Relaxed structures: Fm-3m ScAs(100) on Fm-3m TiN(100)

5 cells of ScAs(100) on 9 of TiN(100), with [031] along [011]; the film is strained by +3.8% and +3.8% in the plane and −1.4% along its normal. The learned potential PET-MAD placed the film on the substrate, for up to three pairs of terminations. DFT then relaxed up to 6 Å on each side of the interface, with the rest of the substrate held and the rest of the film rigid, and the same atoms of each slab alone.

The interface (25 As, 54 N, 25 Sc and 54 Ti atoms), relaxed in r2SCAN+rVV10:
158
Lattice="8.9787 0 0 0 8.9787 0 0 0 38.4" pbc="T T F"
N 0.001 0 7.136
N 2.994 0 7.136
N 5.987 0 7.136
N 0.001 2.993 7.136
N 2.994 2.993 7.136
N 5.987 2.993 7.136
N 0.001 5.985 7.136
N 2.994 5.985 7.136
N 5.987 5.985 7.136
Ti 1.496 1.494 7.319
Ti 4.489 1.494 7.319
Ti 7.482 1.494 7.319
Ti 1.496 4.487 7.319
Ti 4.489 4.487 7.319
Ti 7.482 4.487 7.319
Ti 1.496 7.48 7.319
Ti 4.489 7.48 7.319
Ti 7.482 7.48 7.319
N 1.496 1.495 9.3
N 4.489 1.495 9.3
N 7.482 1.495 9.3
Ti 2.991 2.991 9.32
Ti 5.984 2.991 9.32
Ti 8.976 2.991 9.32
N 1.496 4.488 9.3
N 4.489 4.488 9.3
N 7.482 4.488 9.3
Ti 2.991 5.984 9.32
Ti 5.984 5.984 9.32
Ti 8.976 5.984 9.32
N 1.496 7.481 9.3
N 4.489 7.481 9.3
N 7.482 7.481 9.3
Ti 2.991 8.977 9.32
Ti 5.984 8.977 9.32
Ti 8.976 8.977 9.32
Ti 1.494 1.496 11.4
Ti 4.487 1.496 11.4
Ti 7.48 1.496 11.4
N -0.001 2.992 11.43
N 2.992 2.992 11.43
N 5.985 2.992 11.43
Ti 1.494 4.489 11.4
Ti 4.487 4.489 11.4
Ti 7.48 4.489 11.4
N -0.001 5.984 11.43
N 2.992 5.984 11.43
N 5.985 5.984 11.43
Ti 1.494 7.482 11.4
Ti 4.487 7.482 11.4
Ti 7.48 7.482 11.4
N -0.001 8.977 11.43
N 2.992 8.977 11.43
N 5.985 8.977 11.43
Ti 0.009 0.007 13.533
Ti 5.976 0.012 13.533
N 1.495 1.499 13.488
N 4.484 1.498 13.489
N 7.482 1.492 13.505
Ti 2.99 2.992 13.518
Ti 6.001 2.989 13.533
Ti 8.958 2.998 13.534
N 1.497 4.488 13.489
N 4.485 4.486 13.489
N 7.477 4.495 13.509
Ti 0.004 5.974 13.534
Ti 2.995 6.003 13.534
Ti 5.971 5.978 13.535
N 1.489 7.48 13.507
N 4.491 7.484 13.508
N 7.479 7.483 13.483
Ti 2.986 8.96 13.534
N 5.991 0.006 15.645
Ti 1.477 1.478 15.589
Ti 4.499 1.482 15.589
Ti 7.505 1.515 15.617
N 2.988 2.993 15.61
Ti 1.473 4.507 15.588
Ti 4.502 4.505 15.588
Ti 7.455 4.473 15.629
N 5.977 5.994 15.65
Ti 1.512 7.457 15.621
Ti 4.471 7.506 15.625
Ti 7.478 7.479 15.567
N 0.002 8.969 15.645
N 2.985 0 15.654
N 5.982 2.988 15.652
N 8.976 2.998 15.654
N 2.995 5.985 15.653
N 8.966 5.982 15.65
Ti 2.981 2.995 17.533
Ti 6.038 0.039 17.639
Ti 5.948 6.039 17.649
Ti 8.923 5.966 17.649
N 7.475 7.485 17.57
Ti 0.021 8.923 17.639
Ti 2.976 0.032 17.743
N 1.488 1.521 17.662
N 4.454 1.499 17.661
Ti 0.03 3.005 17.739
Ti 5.945 2.974 17.734
N 1.519 4.495 17.657
N 4.485 4.457 17.656
Ti 3.008 5.949 17.73
N 7.547 1.469 17.841
N 7.409 4.518 17.904
N 1.469 7.414 17.868
N 4.519 7.552 17.877
As 2.237 0.335 20.431
As 5.706 2.121 20.419
As 0.449 3.752 20.423
Sc 6.919 4.683 20.397
As 3.865 5.592 20.414
As 7.562 7.45 20.379
Sc 4.777 8.116 20.443
Sc 8.25 1.213 20.498
Sc 1.309 6.787 20.453
Sc 3.088 2.949 20.727
As 8.441 1.15 23.14
As 6.665 4.76 23.107
As 1.26 6.556 23.125
As 4.87 8.333 23.121
Sc 2.176 0.229 23.171
Sc 5.789 2.068 23.167
As 3.065 2.959 23.233
Sc 0.334 3.853 23.166
Sc 3.96 5.684 23.164
Sc 7.553 7.433 23.162
As 2.167 0.263 25.85
Sc 8.452 1.16 25.85
As 5.758 2.058 25.85
Sc 3.065 2.956 25.85
As 0.371 3.854 25.85
Sc 6.656 4.752 25.85
As 3.963 5.65 25.85
Sc 1.269 6.548 25.85
As 7.554 7.445 25.85
Sc 4.86 8.343 25.85
As 8.451 1.161 28.53
As 3.064 2.957 28.53
As 6.655 4.753 28.53
As 1.268 6.549 28.53
As 4.86 8.344 28.53
Sc 2.171 0.266 28.56
Sc 5.763 2.062 28.56
Sc 0.376 3.858 28.56
Sc 3.967 5.654 28.56
Sc 7.558 7.449 28.56
Sc 8.454 1.168 31.132
Sc 3.067 2.963 31.132
Sc 6.658 4.759 31.132
Sc 1.271 6.555 31.132
Sc 4.862 8.351 31.132
As 2.171 0.266 31.305
As 5.762 2.062 31.305
As 0.375 3.858 31.305
As 3.966 5.654 31.305
As 7.558 7.449 31.305

The strained slab of Fm-3m ScAs(100) alone (25 As and 25 Sc atoms), relaxed in r2SCAN+rVV10:
50
Lattice="8.9787 0 0 0 8.9787 0 0 0 24" pbc="T T F"
As 2.159 0.267 6.547
As 5.75 2.062 6.545
As 0.364 3.86 6.546
As 3.955 5.655 6.545
As 7.546 7.45 6.546
Sc 8.442 1.169 6.719
Sc 3.054 2.966 6.72
Sc 6.647 4.761 6.719
Sc 1.259 6.556 6.72
Sc 4.851 8.356 6.719
Sc 2.157 0.266 9.288
As 8.44 1.163 9.32
Sc 5.748 2.06 9.289
As 3.053 2.959 9.321
Sc 0.36 3.856 9.288
As 6.644 4.754 9.321
Sc 3.952 5.652 9.286
As 1.257 6.551 9.321
Sc 7.545 7.447 9.287
As 4.849 8.347 9.321
As 2.156 0.264 12
Sc 8.441 1.162 12
As 5.748 2.06 12
Sc 3.054 2.958 12
As 0.36 3.856 12
Sc 6.646 4.754 12
As 3.952 5.652 12
Sc 1.258 6.55 12
As 7.543 7.447 12
Sc 4.85 8.345 12
Sc 2.16 0.268 14.71
As 8.44 1.163 14.68
Sc 5.752 2.064 14.71
As 3.053 2.959 14.68
Sc 0.365 3.86 14.71
As 6.645 4.755 14.68
Sc 3.956 5.655 14.71
As 1.257 6.551 14.68
Sc 7.548 7.451 14.71
As 4.849 8.346 14.68
Sc 8.443 1.17 17.282
Sc 3.056 2.965 17.282
Sc 6.647 4.761 17.282
Sc 1.26 6.557 17.282
Sc 4.852 8.352 17.282
As 2.16 0.268 17.455
As 5.752 2.064 17.455
As 0.364 3.86 17.455
As 3.956 5.655 17.455
As 7.547 7.451 17.455
